Relaxed structures from a DFT study of these cases:
- an As dangling bond (backed by one Al, one Ga and one In) with O in place of the As near the interface of Al2O3 on As-terminated In0.5Ga0.5As(001)
- an As dangling bond (backed by one Al, one Ga and one In) near the interface of Al2O3 on As-terminated In0.5Ga0.5As(001)

They can include metastable forms and reference structures, such as a clean host or a free molecule. Learned potentials proposed many of the starting structures, and made any amorphous part.

A periodic cell (Al58As55Ga24H3In24O82, charge -2), relaxed in r2SCAN:
246
Lattice="11.849 0 0 0 11.7451 0 -0.5169 -0.4714 31.2563" pbc="T T T"
As 1.01 0.587 0.29
As 8.26 7.626 0.298
As 8.591 1.729 0.443
As 10.687 4.618 0.394
As 0.628 6.392 0.426
As 3.675 9.367 0.598
As 9.809 9.531 0.637
In 6.178 2.652 1.231
Ga 2.879 5.663 1.232
In 5.993 8.648 1.517
In 0.028 2.595 1.624
Ga 2.861 11.456 1.609
Ga 8.895 11.564 1.828
Ga 9.126 5.761 1.887
In 0.009 8.479 1.895
As 4.434 1.258 2.877
As 4.354 6.993 2.923
As 1.765 4.075 2.996
As 7.52 4.176 3.014
As 7.474 10.049 3.215
As 10.35 1.206 3.309
As 1.595 10.018 3.261
As 10.299 7.134 3.505
Ga 3.085 2.651 4.463
In 5.871 5.56 4.509
Ga 3.01 8.456 4.514
Ga 8.865 2.712 4.563
In 0.156 5.472 4.587
In 5.834 11.563 4.563
Ga 8.811 8.604 4.752
In 0.015 11.45 4.774
As 4.298 10.01 6.042
As 1.691 1.242 6.067
As 7.472 1.251 6.063
As 4.325 4.115 6.073
As 10.244 4.153 6.072
As 1.631 7.06 6.072
As 7.406 7.07 6.085
As 10.195 10.036 6.208
In 0.002 2.664 7.507
Ga 2.952 5.593 7.522
Ga 8.848 5.649 7.512
Ga 2.961 11.482 7.542
In 5.898 2.683 7.576
In -0.01 8.509 7.558
In 5.868 8.578 7.565
Ga 8.819 11.55 7.564
As 10.208 1.252 9.016
As 1.548 4.174 9.015
As 7.473 4.206 9.031
As 4.26 7.087 9.021
As 10.176 7.103 9.046
As 1.557 10.038 9.03
As 7.456 10.077 9.041
As 4.291 1.216 9.066
Ga 2.897 2.713 10.479
Ga 8.846 2.737 10.46
In -0.101 5.594 10.491
In 5.833 5.644 10.513
Ga 2.892 8.537 10.486
Ga 8.816 8.62 10.502
In -0.063 11.514 10.483
In 5.887 11.521 10.558
As 1.477 1.313 11.954
As 7.474 1.341 11.981
As 10.169 4.136 12.016
As 4.224 4.171 12.014
As 1.463 7.093 11.954
As 7.406 7.156 11.967
As 4.276 9.99 11.956
As 10.178 10.101 12
Ga 2.878 11.528 13.268
Ga 8.853 -0.08 13.444
Ga 2.758 5.601 13.44
Ga 8.744 5.644 13.369
In 5.878 2.77 13.516
In -0.102 8.576 13.452
In 5.842 8.579 13.548
In -0.092 2.715 13.572
As 4.197 1.205 14.772
As 10.037 7.091 14.843
As 1.481 10.2 14.77
As 4.074 7.072 14.885
As 7.489 10.225 14.861
As 7.372 4.378 15.027
As 10.171 1.303 15.14
As 1.441 4.195 15.117
Ga 2.905 8.817 16.215
Ga 8.845 8.733 16.293
In 5.688 11.496 16.332
Ga 2.826 2.473 16.403
Ga 8.725 2.902 16.465
In 5.566 5.695 16.548
In 11.566 5.736 16.474
In -0.044 11.459 16.573
As 0.808 7.935 17.476
As 6.625 7.955 17.506
H 8.419 0.338 17.801
As 2.121 0.543 17.785
As 7.307 1.37 17.778
As 4.544 3.549 17.762
As 4.687 9.573 17.819
As 10.693 9.423 17.907
As 9.949 4.553 18.265
H 1.147 7.655 18.929
Al 2.961 4 19.425
O 9.588 -0.214 19.765
O 1.355 4.713 19.757
O -0.062 2.006 19.95
Al -0.216 3.795 19.882
O 6.834 5.944 19.857
Al 6.874 7.893 19.918
Al 8.59 5.761 20.014
Al 1.513 1.09 20.056
Al 7.393 1.791 20.214
O 6.894 9.669 20.203
O 4.499 0.395 20.352
O 8.726 7.544 20.422
Al 10.349 1.105 20.52
O 2.697 2.511 20.519
O 3.76 5.225 20.549
Al 8.297 10.719 20.531
O 9.058 2.38 20.552
O 6.026 2.828 20.741
Al 5.604 10.878 20.692
Al 4.413 2.012 20.786
Al 5.413 5.804 20.887
O 7.101 0.214 20.99
Al 2.07 5.904 21.034
O 5.392 7.575 21.089
O 1.064 -0.061 21.291
O 2.575 7.583 21.415
O 11.091 3.902 21.611
O 0.318 6.453 21.583
O 8.68 5.015 21.652
Al 9.777 8.307 21.697
O 11.473 8.95 21.861
O 9.065 9.939 21.917
Al 4.087 8.37 22.035
Al 9.253 3.366 22.053
O 4.681 10.09 22.055
O 10.438 0.828 22.302
O 6.155 5.182 22.416
Al 1.018 7.913 22.395
Al 0.564 10.469 22.395
O 4.304 2.755 22.496
Al 6.089 3.384 22.492
O 1.925 4.858 22.516
Al 0.108 5.065 22.633
O 7.712 2.617 22.7
Al 2.673 3.345 22.903
Al 7.829 5.95 22.971
O 9.203 7.229 23.015
O 1.849 9.461 23.053
O 1.182 2.538 23.347
Al 9.63 10.931 23.273
Al 11.351 1.939 23.352
Al 4.705 11.048 23.623
O 10.021 3.071 23.704
O 4.032 7.767 23.734
O 5.794 0.825 23.794
O 11.316 10.793 23.844
O 8.391 0.143 24.078
Al 7.354 1.587 24.112
O 1.175 7.332 24.08
O 3.451 0.601 24.158
O 6.995 7.157 24.198
O 6.029 3.202 24.343
O 11.342 5.248 24.308
O 8.204 4.913 24.448
O 6.051 10.099 24.407
Al 4.562 2.006 24.547
O 8.947 9.542 24.542
Al 8.688 7.818 24.626
Al 2.499 8.619 24.587
O 3.18 3.399 24.689
Al 5.318 7.221 24.806
Al 9.874 4.357 24.937
O 3.673 10.034 24.867
O -0.094 1.461 25.014
Al 7.619 10.557 25.019
Al 6.606 4.616 25.227
Al 1.418 2.47 25.25
O 5.07 5.523 25.346
Al 0.759 6.105 25.322
Al -0.229 -0.214 25.428
Al 2.926 -0.222 25.702
Al 3.535 4.698 25.933
O 2.426 6 25.943
O 7.709 1.69 25.95
O 9.422 7.064 25.969
Al 5.229 9.907 26.03
O 1.265 10.826 25.958
O 0.878 3.825 26.203
O 2.367 1.394 26.299
O 5.25 8.142 26.314
O 2.137 8.521 26.339
O 4.841 2.106 26.364
O 10.21 0.125 26.489
O 9.742 3.498 26.468
O 7.004 10.317 26.637
Al 9.376 1.724 26.666
O 0.19 6.803 26.836
O 6.723 4.104 26.874
O 4.345 11.222 26.864
Al 6.43 2.351 27.03
Al 10.5 7.62 27.206
O 11.039 9.326 27.246
Al 1.038 9.64 27.369
Al 2.04 7.055 27.503
Al 3.332 2.139 27.607
O 3.27 3.954 27.564
Al 1.065 3.798 27.964
Al 10.5 10.884 28
Al 5.131 7.681 28.056
O 3.729 6.642 28.281
Al 7.564 10.109 28.315
O 9.219 2.009 28.407
Al 9.596 3.766 28.374
O 6.501 6.638 28.446
O 8.247 8.549 28.44
O 0.337 11.204 28.376
Al 6.628 4.895 28.464
Al 4.641 -0.416 28.645
O 1.68 2.194 28.619
O 11.271 4.193 28.632
O 1.527 5.495 28.638
O 1.664 8.53 28.681
O 4.641 9.258 28.711
O 8.935 11.185 28.715
O 6.733 2.19 28.752
O 8.362 4.972 28.814
O 10.238 6.838 28.79
O 4.297 1.428 28.917
O 6.426 11.3 29.029
Al 8.347 6.922 29.103
O 2.863 11.085 29.125
Al 3.462 5.096 29.211
O 5.193 4.275 29.261
Al -0.196 5.823 29.315
Al 1.44 0.508 29.37
Al 7.897 0.872 29.363
Al 3.006 9.331 29.56
Al 5.309 2.57 29.885
H 9.679 9.313 30.46
O 3.167 4.821 30.885

A periodic cell (Al58As55Ga24H3In24O82), relaxed in r2SCAN:
246
Lattice="11.849 0 0 0 11.7451 0 -0.5169 -0.4714 31.2563" pbc="T T T"
As 0.927 0.737 0.175
As 7.841 2.085 0.261
As 0.936 6.569 0.429
As 8.083 7.785 0.358
As 10.786 4.977 0.624
As 3.513 9.441 0.632
As 9.648 9.71 0.652
O 4.186 4.546 0.849
In 0.062 2.721 1.586
In 5.787 8.78 1.624
Ga 2.68 11.537 1.59
Ga 8.495 0.056 1.723
In 5.489 3.282 1.823
Ga 2.97 5.513 1.812
In -0.025 8.595 1.849
Ga 9.002 6.059 1.955
As 4.116 1.36 3.034
As 10.096 1.425 3.083
As 7.44 4.474 3.14
As 4.24 7.199 3.173
As 7.287 10.231 3.232
As 1.483 4.175 3.268
As 1.43 10.193 3.293
As 10.213 7.391 3.54
In 5.682 -0.02 4.648
Ga 8.732 2.861 4.583
Ga 2.84 8.67 4.644
Ga 2.845 2.744 4.688
In 5.78 5.794 4.73
In 11.608 11.664 4.656
In -0.077 5.689 4.759
Ga 8.693 8.826 4.79
As 1.431 1.324 6.143
As 7.353 1.412 6.089
As 10.069 4.274 6.147
As 4.157 10.181 6.13
As 4.198 4.244 6.15
As 1.496 7.227 6.161
As 7.344 7.292 6.193
As 10.079 10.243 6.224
Ga 8.695 -0.038 7.617
In 11.698 2.816 7.61
Ga 2.832 5.736 7.597
Ga 8.718 5.787 7.609
In 11.703 8.693 7.616
Ga 2.788 11.61 7.621
In 5.784 2.818 7.651
In 5.743 8.751 7.659
As 4.169 1.331 9.096
As 10.084 1.374 9.083
As 1.441 4.305 9.068
As 7.359 4.329 9.098
As 4.16 7.209 9.071
As 10.08 7.239 9.089
As 1.438 10.157 9.106
As 7.362 10.225 9.098
Ga 2.801 2.83 10.527
Ga 8.74 2.854 10.53
Ga 2.792 8.643 10.546
In -0.174 -0.107 10.552
In 5.773 -0.1 10.615
In 11.652 5.731 10.55
In 5.728 5.766 10.582
Ga 8.718 8.739 10.558
As 1.406 1.409 11.99
As 7.387 1.437 12.028
As 1.387 7.195 12.009
As 7.33 7.256 12.01
As 4.2 10.073 11.995
As 10.1 10.188 12.048
As 10.095 4.238 12.053
As 4.145 4.265 12.056
Ga 2.805 -0.137 13.302
Ga 8.675 5.738 13.411
Ga 8.777 0.002 13.484
Ga 2.69 5.692 13.483
In -0.171 8.672 13.516
In -0.153 2.809 13.603
In 5.808 2.865 13.564
In 5.77 8.661 13.601
As 4.148 1.264 14.786
As 1.446 10.269 14.822
As 4.024 7.134 14.935
As 9.987 7.158 14.884
As 7.433 10.289 14.893
As 10.141 1.358 15.146
As 1.401 4.268 15.139
As 7.333 4.443 15.059
Ga 8.8 8.798 16.325
Ga 2.863 8.872 16.28
In 5.636 -0.186 16.362
Ga 2.789 2.54 16.405
Ga 8.71 2.946 16.465
In 11.539 5.793 16.494
In -0.079 -0.221 16.618
In 5.524 5.732 16.583
As 0.774 7.983 17.507
As 6.599 7.98 17.512
H 8.421 0.344 17.724
As 2.131 0.598 17.783
As 7.317 1.384 17.751
As 4.559 3.524 17.757
As 10.662 9.475 17.939
As 4.692 9.617 17.868
As 9.995 4.504 18.244
H 1.106 7.699 18.959
Al 2.999 3.935 19.445
O 9.581 -0.254 19.72
O 1.397 4.646 19.752
O 6.873 5.877 19.81
Al -0.171 3.726 19.866
Al 6.911 7.823 19.908
O -0.01 1.936 19.963
Al 8.629 5.694 19.97
Al 1.57 1.032 20.084
Al 7.44 1.739 20.181
O 6.929 9.59 20.197
O 4.486 0.337 20.312
O 8.766 7.465 20.404
Al 10.382 1.037 20.476
O 9.118 2.324 20.495
Al 8.313 10.655 20.505
O 3.809 5.137 20.573
Al 5.592 10.792 20.585
O 2.722 2.479 20.672
O 6.068 2.788 20.694
Al 4.48 1.943 20.772
O 7.097 0.152 20.913
Al 5.469 5.724 20.867
Al 2.114 5.811 21.056
O 5.44 7.489 21.072
O 1.167 -0.153 21.287
O 2.619 7.482 21.439
O 11.133 3.844 21.591
O 8.739 4.95 21.602
O 0.367 6.367 21.605
Al 9.859 8.227 21.647
O -0.298 8.871 21.862
O 9.14 9.856 21.852
Al 9.321 3.306 21.989
Al 4.136 8.277 22.018
O 4.695 10.002 21.98
O 10.491 0.723 22.252
Al 6.16 3.328 22.448
O 6.244 5.119 22.392
Al 1.065 7.803 22.44
Al 0.676 10.368 22.374
O 4.4 2.631 22.501
O 1.95 4.708 22.498
O 7.772 2.541 22.609
Al 0.158 4.976 22.641
Al 2.68 3.145 22.745
Al 7.933 5.902 22.921
O 9.351 7.136 22.986
O 1.906 9.336 23.087
Al 9.745 10.845 23.188
Al 11.377 1.8 23.355
O 1.208 2.367 23.369
Al 4.762 10.936 23.54
O 10.059 2.954 23.649
O 5.872 0.704 23.694
O 4.123 7.687 23.728
O 11.429 10.769 23.801
O 8.463 0.029 23.945
Al 7.437 1.469 23.978
O 3.509 0.473 24.079
O 1.238 7.182 24.122
O 7.14 7.113 24.153
O 6.121 3.11 24.301
O 11.431 5.107 24.338
O 6.113 9.965 24.315
Al 4.624 1.89 24.4
O 8.314 4.85 24.4
O 9.06 9.461 24.486
O 3.219 3.29 24.588
Al 8.842 7.737 24.593
Al 2.579 8.48 24.596
Al 5.467 7.212 24.771
O 3.745 9.926 24.837
Al 9.946 4.232 24.872
Al 7.689 10.457 24.883
O -0.148 1.429 25.103
Al 6.704 4.563 25.134
O 5.2 5.491 25.189
Al 1.467 2.435 25.256
Al -0.138 -0.305 25.405
Al 0.871 5.927 25.4
Al 2.99 -0.321 25.641
Al 3.69 4.643 25.695
O 7.881 1.601 25.784
O 2.571 5.912 25.955
O 9.529 7.039 25.996
Al 5.293 9.844 25.951
O 1.333 10.717 25.954
O 2.425 1.306 26.24
O 4.963 1.829 26.207
O 1.004 3.798 26.273
O 5.451 8.104 26.312
O 2.193 8.398 26.344
O 10.254 -0.13 26.426
O 9.883 3.34 26.393
Al 9.549 1.531 26.475
O 7.081 10.374 26.52
Al 6.542 2.251 26.758
O 6.818 4.011 26.765
O 4.364 11.095 26.837
O 0.316 6.58 26.971
O 3.807 3.842 27.274
Al 10.644 7.423 27.254
O 11.124 9.142 27.381
Al 1.131 9.513 27.371
Al 3.501 2.068 27.454
Al 2.231 6.945 27.564
Al 10.571 10.755 27.991
Al 1.102 3.819 28.068
Al 5.525 7.723 28.111
Al 9.725 3.502 28.199
O 4.037 6.659 28.231
Al 7.477 10.165 28.214
O 9.402 1.745 28.27
O 0.396 11.153 28.346
O 6.892 2.186 28.484
Al 6.848 4.511 28.481
O 6.629 6.253 28.456
O 7.346 8.497 28.526
O 1.833 2.207 28.55
Al 4.666 11.241 28.594
O 11.28 4.193 28.699
Al 3.839 4.957 28.702
O 2.07 5.188 28.673
O 1.806 8.441 28.691
O 8.972 10.985 28.725
O 4.392 1.356 28.845
O 9.894 6.861 28.832
O 4.719 9.264 28.765
O 6.468 -0.35 28.93
O 8.537 4.516 28.925
O 2.904 11.061 29.131
Al 7.987 0.843 29.218
Al 8.086 7.023 29.179
Al 1.513 0.511 29.27
O 5.308 4.063 29.395
Al 3.09 9.297 29.565
Al 5.585 2.284 29.749
Al 10.782 5.567 29.777
H 9.476 9.405 30.448

A periodic cell (Al58As55Ga24H3In24O82), relaxed in r2SCAN:
246
Lattice="11.849 0 0 0 11.7451 0 -0.5169 -0.4714 31.2563" pbc="T T T"
As 0.905 0.669 0.233
As 7.969 2.077 0.261
As 8.171 7.713 0.259
As 10.668 4.735 0.372
As 0.626 6.48 0.394
As 3.545 9.307 0.61
As 9.674 9.66 0.616
Ga 2.88 5.747 1.217
In 5.883 8.675 1.528
Ga 2.658 11.38 1.542
In 0.066 2.732 1.593
Ga 9.097 5.902 1.827
Ga 8.635 11.689 1.762
In 11.745 8.547 1.873
In 6.042 2.631 2.023
As 4.13 1.185 3.015
As 1.727 4.178 3.024
As 4.277 7.045 2.966
As 10.176 1.353 3.108
As 7.521 4.415 3.18
As 7.334 10.128 3.192
As 1.457 10.061 3.279
As 10.214 7.218 3.512
Ga 2.901 8.506 4.538
Ga 2.898 2.725 4.587
Ga 8.814 2.775 4.614
In 0.076 5.549 4.598
In 5.736 5.686 4.649
In 5.738 11.579 4.661
In 11.662 11.557 4.659
Ga 8.721 8.695 4.751
As 1.494 1.275 6.064
As 7.391 1.321 6.072
As 4.224 4.153 6.128
As 10.185 4.221 6.086
As 1.542 7.118 6.094
As 7.33 7.182 6.123
As 4.171 10.044 6.078
As 10.101 10.129 6.184
Ga 8.761 5.712 7.533
In -0.098 2.73 7.573
In 5.82 2.733 7.627
Ga 2.858 5.654 7.567
In -0.102 8.591 7.56
In 5.775 8.653 7.628
Ga 2.821 11.533 7.555
Ga 8.732 11.609 7.589
As 10.12 1.296 9.039
As 1.47 4.229 9.042
As 7.403 4.262 9.044
As 4.181 7.131 9.044
As 10.104 7.163 9.038
As 1.464 10.086 9.048
As 4.191 1.25 9.054
As 7.381 10.145 9.064
Ga 2.828 2.756 10.499
Ga 8.771 2.785 10.488
In 5.763 5.693 10.545
In 11.67 5.659 10.514
Ga 2.815 8.583 10.51
Ga 8.744 8.667 10.522
In -0.143 11.564 10.517
In 5.797 11.576 10.582
As 1.421 1.35 11.963
As 7.403 1.383 11.989
As 4.169 4.2 12.023
As 10.111 4.175 12.02
As 1.4 7.137 11.968
As 7.35 7.196 11.978
As 4.213 10.021 11.963
As 10.114 10.13 12.012
Ga 2.824 -0.185 13.282
Ga 2.706 5.636 13.449
Ga 8.692 5.678 13.383
Ga 8.79 -0.047 13.454
In 5.828 2.809 13.543
In -0.158 8.616 13.48
In -0.141 2.756 13.583
In 5.787 8.616 13.567
As 4.159 1.224 14.774
As 1.441 10.228 14.783
As 4.03 7.097 14.891
As 9.992 7.114 14.852
As 7.438 10.254 14.87
As 7.339 4.404 15.038
As 10.134 1.322 15.131
As 1.407 4.225 15.116
Ga 2.867 8.841 16.232
Ga 8.8 8.757 16.297
In 5.646 -0.222 16.358
Ga 2.8 2.503 16.401
Ga 8.702 2.916 16.468
In 11.539 5.76 16.476
In 5.528 5.717 16.552
In -0.08 11.488 16.588
As 0.772 7.958 17.477
As 6.596 7.964 17.506
As 4.548 3.549 17.74
H 8.415 0.333 17.776
As 2.111 0.561 17.768
As 7.304 1.369 17.781
As 4.664 9.583 17.833
As 10.654 9.445 17.906
As 9.974 4.526 18.259
H 1.106 7.677 18.929
Al 2.993 3.978 19.433
O 9.611 -0.223 19.76
O 1.388 4.694 19.769
O 6.86 5.923 19.845
Al -0.182 3.776 19.883
Al 6.899 7.871 19.912
O -0.026 1.99 19.96
Al 8.617 5.737 19.992
Al 1.551 1.077 20.055
Al 7.424 1.775 20.217
O 6.922 9.647 20.194
O 4.517 0.367 20.355
O 8.757 7.516 20.406
Al 10.383 1.088 20.515
O 9.096 2.361 20.547
O 2.736 2.495 20.539
Al 8.325 10.696 20.521
O 3.796 5.191 20.565
O 6.044 2.806 20.747
Al 5.63 10.852 20.68
Al 4.442 1.977 20.808
Al 5.447 5.779 20.885
O 7.128 0.193 20.985
Al 2.109 5.87 21.049
O 5.429 7.549 21.095
O 1.118 -0.083 21.282
O 2.612 7.548 21.427
O 11.13 3.88 21.619
O 8.716 4.989 21.629
O 0.356 6.422 21.609
Al 9.823 8.274 21.672
O -0.328 8.924 21.855
O 9.109 9.903 21.895
Al 9.302 3.35 22.042
Al 4.122 8.345 22.034
O 4.719 10.062 22.053
O 10.482 0.796 22.301
O 6.197 5.16 22.419
Al 1.058 7.885 22.404
Al 0.63 10.438 22.375
O 4.341 2.708 22.53
Al 6.128 3.363 22.493
O 1.962 4.822 22.535
Al 0.152 5.031 22.65
O 7.754 2.598 22.678
Al 2.703 3.307 22.916
Al 7.877 5.923 22.944
O 9.244 7.194 22.996
O 1.908 9.432 23.051
Al 9.706 10.897 23.228
Al 11.391 1.904 23.363
O 1.227 2.482 23.376
Al 4.755 11.012 23.615
O 10.064 3.044 23.708
O 4.072 7.747 23.742
O 5.851 0.791 23.779
O 11.381 10.761 23.826
O 8.443 0.068 24.028
Al 7.438 1.521 24.043
O 1.21 7.325 24.105
O 3.501 0.558 24.171
O 7.043 7.104 24.225
O 6.069 3.188 24.35
O 11.412 5.206 24.339
O 8.258 4.887 24.423
O 6.103 10.051 24.397
Al 4.607 1.974 24.505
O 9.021 9.479 24.541
Al 8.754 7.76 24.618
Al 2.551 8.598 24.586
O 3.214 3.35 24.711
Al 5.358 7.207 24.813
Al 9.916 4.344 24.932
O 3.734 10 24.881
O -0.071 1.426 25.043
Al 7.686 10.493 24.98
Al 6.64 4.647 25.175
Al 1.479 2.406 25.281
O 5.086 5.512 25.334
Al 0.796 6.111 25.341
Al -0.17 -0.268 25.411
Al 2.989 -0.266 25.717
O 7.852 1.692 25.841
Al 3.585 4.649 25.946
O 9.509 6.988 25.945
O 1.322 10.764 25.949
O 2.448 5.929 25.98
Al 5.293 9.876 26.019
O 2.427 1.33 26.349
O 4.895 2.02 26.331
O 0.95 3.72 26.279
O 5.306 8.116 26.342
O 2.203 8.454 26.347
O 10.27 0.056 26.487
O 9.81 3.486 26.472
Al 9.498 1.694 26.611
O 7.08 10.302 26.616
Al 6.52 2.346 26.818
O 6.747 4.108 26.827
O 0.239 6.74 26.907
O 4.397 11.15 26.902
Al 10.529 7.578 27.215
O 11.098 9.271 27.256
Al 1.097 9.567 27.35
Al 2.112 6.985 27.523
Al 3.451 2.082 27.625
O 3.446 3.905 27.601
Al 1.106 3.71 28.018
Al 10.585 10.84 27.992
Al 5.176 7.631 28.075
Al 9.656 3.72 28.341
O 3.798 6.562 28.321
Al 7.644 10.037 28.277
O 9.35 1.935 28.387
Al 6.678 4.829 28.449
O 8.317 8.472 28.374
O 0.423 11.146 28.375
O 6.874 2.049 28.483
O 6.539 6.571 28.467
O 1.802 2.151 28.672
O 11.32 4.135 28.677
O 1.606 5.396 28.676
O 1.719 8.47 28.681
O 9.018 11.115 28.742
Al 4.719 11.236 28.671
O 8.407 4.904 28.803
O 10.259 6.781 28.793
O 4.686 9.194 28.78
O 4.422 1.354 28.969
O 6.519 11.205 29.037
Al 8.382 6.859 29.079
Al 7.981 0.809 29.217
Al 3.538 4.995 29.239
O 2.936 11.048 29.186
Al -0.138 5.796 29.262
Al 1.508 0.464 29.362
O 5.365 4.101 29.384
Al 3.034 9.283 29.573
Al 5.652 2.361 29.754
H 9.572 9.397 30.442
O 3.257 4.797 30.941

A periodic cell (Al58As55Ga24H3In24O82, charge +1, net moment 1 μB), relaxed in r2SCAN:
246
Lattice="11.849 0 0 0 11.7451 0 -0.5169 -0.4714 31.2563" pbc="T T T"
As 0.922 0.692 0.246
As 7.967 2.062 0.245
As 0.626 6.505 0.226
As 8.213 7.712 0.245
As 10.68 4.758 0.302
As 9.692 9.678 0.586
As 4.133 9.974 0.614
Ga 2.801 5.669 1.142
In 0.055 2.783 1.563
In 6.073 8.596 1.671
Ga 2.661 11.603 1.678
Ga 8.655 11.711 1.734
Ga 9.148 5.92 1.804
In 11.774 8.533 1.786
In 6.052 2.722 1.962
As 4.185 7.113 2.85
As 1.713 4.221 3.009
As 4.184 1.31 3.082
As 10.179 1.401 3.076
As 7.537 4.479 3.141
As 1.479 10.064 3.209
As 7.417 10.186 3.248
As 10.256 7.264 3.478
Ga 2.914 8.573 4.541
Ga 2.921 2.828 4.61
Ga 8.825 2.828 4.595
In 0.086 5.608 4.599
In 5.75 5.798 4.569
In 11.696 11.608 4.604
In 5.772 11.626 4.681
Ga 8.799 8.746 4.772
As 1.516 1.327 6.032
As 7.42 1.382 6.067
As 4.26 4.271 6.096
As 10.198 4.263 6.07
As 1.563 7.173 6.083
As 7.354 7.241 6.091
As 4.19 10.092 6.07
As 10.168 10.194 6.181
Ga 8.771 5.754 7.52
Ga 2.836 11.591 7.547
Ga 8.768 -0.082 7.583
In -0.082 2.771 7.561
In 5.84 2.81 7.604
Ga 2.881 5.725 7.572
In -0.066 8.645 7.574
In 5.802 8.699 7.623
As 4.212 1.315 9.027
As 10.142 1.346 9.038
As 1.487 4.28 9.021
As 7.421 4.314 9.039
As 4.206 7.188 9.046
As 10.118 7.209 9.019
As 1.494 10.143 9.049
As 7.409 10.196 9.047
In -0.126 -0.137 10.523
Ga 2.841 2.806 10.49
Ga 8.786 2.831 10.489
In -0.165 5.705 10.507
Ga 2.838 8.636 10.517
Ga 8.763 8.71 10.517
In 5.815 -0.115 10.565
In 5.779 5.738 10.551
As 1.439 1.396 11.957
As 7.417 1.424 11.986
As 4.181 4.241 12.017
As 10.126 4.222 12.018
As 1.414 7.184 11.962
As 7.369 7.24 11.974
As 4.238 10.073 11.96
As 10.131 10.168 12.011
Ga 2.838 -0.143 13.281
Ga 2.715 5.676 13.447
Ga 8.703 5.719 13.389
Ga 8.801 -0.013 13.455
In 5.833 2.844 13.544
In -0.145 8.653 13.491
In -0.13 2.794 13.582
In 5.803 8.65 13.57
As 4.165 1.26 14.78
As 1.461 10.267 14.789
As 4.046 7.125 14.894
As 10.006 7.146 14.862
As 7.451 10.284 14.871
As 7.345 4.434 15.039
As 10.15 1.352 15.126
As 1.415 4.262 15.115
Ga 2.878 8.864 16.239
Ga 8.813 8.79 16.308
In 5.651 -0.197 16.353
Ga 2.797 2.537 16.404
Ga 8.711 2.941 16.463
In 11.544 5.783 16.491
In -0.065 -0.225 16.597
In 5.533 5.734 16.569
As 0.786 7.982 17.48
As 6.604 7.983 17.511
H 8.421 0.349 17.753
As 2.123 0.605 17.794
As 7.312 1.386 17.761
As 4.536 3.553 17.77
As 4.679 9.609 17.84
As 10.671 9.473 17.916
As 9.971 4.52 18.253
H 1.131 7.713 18.932
Al 2.964 3.967 19.456
O 9.562 -0.253 19.756
O 1.357 4.67 19.782
O 6.832 5.907 19.846
Al -0.207 3.74 19.889
Al 6.874 7.847 19.921
O -0.043 1.95 19.982
Al 8.592 5.716 19.986
Al 1.537 1.048 20.099
Al 7.41 1.753 20.198
O 6.885 9.615 20.22
O 4.46 0.349 20.345
O 8.737 7.493 20.4
Al 10.354 1.047 20.509
O 9.083 2.332 20.533
Al 8.28 10.672 20.533
O 3.765 5.172 20.588
O 2.703 2.507 20.668
O 6.038 2.796 20.726
Al 5.572 10.821 20.652
Al 4.446 1.961 20.793
Al 5.421 5.755 20.892
O 7.073 0.174 20.957
Al 2.069 5.849 21.074
O 5.395 7.521 21.104
O 1.119 -0.135 21.306
O 2.567 7.52 21.468
O 11.101 3.85 21.62
O 8.689 4.955 21.617
O 0.32 6.39 21.646
Al 9.801 8.249 21.668
O -0.354 8.888 21.895
O 9.086 9.877 21.895
Al 9.282 3.318 22.029
Al 4.087 8.309 22.049
O 4.665 10.034 22.042
O 10.459 0.747 22.292
O 6.18 5.131 22.421
Al 0.615 10.394 22.4
O 4.365 2.651 22.533
Al 6.124 3.334 22.481
O 1.932 4.769 22.534
Al 1.014 7.83 22.478
O 7.736 2.553 22.658
Al 0.127 4.985 22.666
Al 2.67 3.211 22.764
Al 7.861 5.894 22.932
O 9.221 7.163 22.984
O 1.856 9.373 23.12
Al 9.694 10.867 23.23
O 1.204 2.421 23.331
Al 11.366 1.856 23.355
Al 4.726 10.969 23.606
O 10.033 2.99 23.695
O 5.834 0.736 23.793
O 4.045 7.712 23.76
O 11.369 10.757 23.844
O 8.419 0.035 24.014
Al 7.415 1.488 24.033
O 3.475 0.513 24.152
O 7.031 7.072 24.226
O 1.174 7.242 24.186
O 6.071 3.142 24.344
O 8.243 4.854 24.408
O 11.382 5.148 24.354
O 6.069 9.988 24.379
Al 4.582 1.942 24.466
O 8.999 9.454 24.54
Al 8.738 7.735 24.6
Al 2.521 8.535 24.63
O 3.188 3.312 24.657
Al 5.347 7.177 24.809
Al 9.886 4.289 24.911
O 3.701 9.958 24.899
Al 7.648 10.461 24.952
O -0.08 1.435 25.055
Al 1.492 2.417 25.221
Al 6.627 4.614 25.154
O 5.076 5.476 25.314
Al -0.165 -0.265 25.419
Al 0.795 5.956 25.417
Al 2.964 -0.289 25.707
O 7.846 1.657 25.834
Al 3.575 4.604 25.899
O 9.514 6.969 25.918
O 2.483 5.929 26.012
Al 5.263 9.847 26.008
O 1.304 10.748 25.992
O 0.983 3.784 26.212
O 2.403 1.326 26.314
O 4.879 1.981 26.304
O 5.292 8.085 26.344
O 2.171 8.428 26.405
O 10.271 0.034 26.49
O 9.8 3.452 26.46
Al 9.487 1.667 26.602
O 7.044 10.299 26.595
Al 6.505 2.315 26.786
O 6.736 4.076 26.807
O 4.371 11.126 26.899
O 0.219 6.63 27.029
Al 10.502 7.567 27.19
O 11.098 9.237 27.271
Al 1.088 9.552 27.398
Al 2.168 6.956 27.548
Al 3.451 2.047 27.582
O 3.448 3.864 27.565
Al 1.13 3.688 27.977
Al 10.562 10.811 27.985
Al 5.196 7.603 28.073
Al 9.659 3.7 28.327
Al 7.608 10.034 28.253
O 9.342 1.915 28.384
Al 6.676 4.781 28.43
O 3.821 6.545 28.363
O 8.249 8.462 28.359
O 0.39 11.108 28.418
O 6.854 2.028 28.46
O 6.542 6.526 28.457
O 1.781 2.122 28.633
O 11.333 4.139 28.596
O 1.665 5.34 28.659
O 8.993 11.097 28.725
Al 4.704 11.225 28.658
O 8.399 4.868 28.791
O 10.195 6.782 28.757
O 1.722 8.426 28.753
O 4.681 9.16 28.782
O 4.394 1.328 28.956
Al -0.116 5.844 29.028
Al 8.352 6.838 29.035
O 6.496 11.199 29.03
Al 7.972 0.801 29.192
Al 3.546 4.944 29.221
O 2.908 11.015 29.162
Al 1.494 0.452 29.35
O 5.354 4.07 29.367
Al 3.045 9.262 29.57
Al 5.631 2.331 29.729
H 9.543 9.412 30.399
O 3.266 4.725 30.928
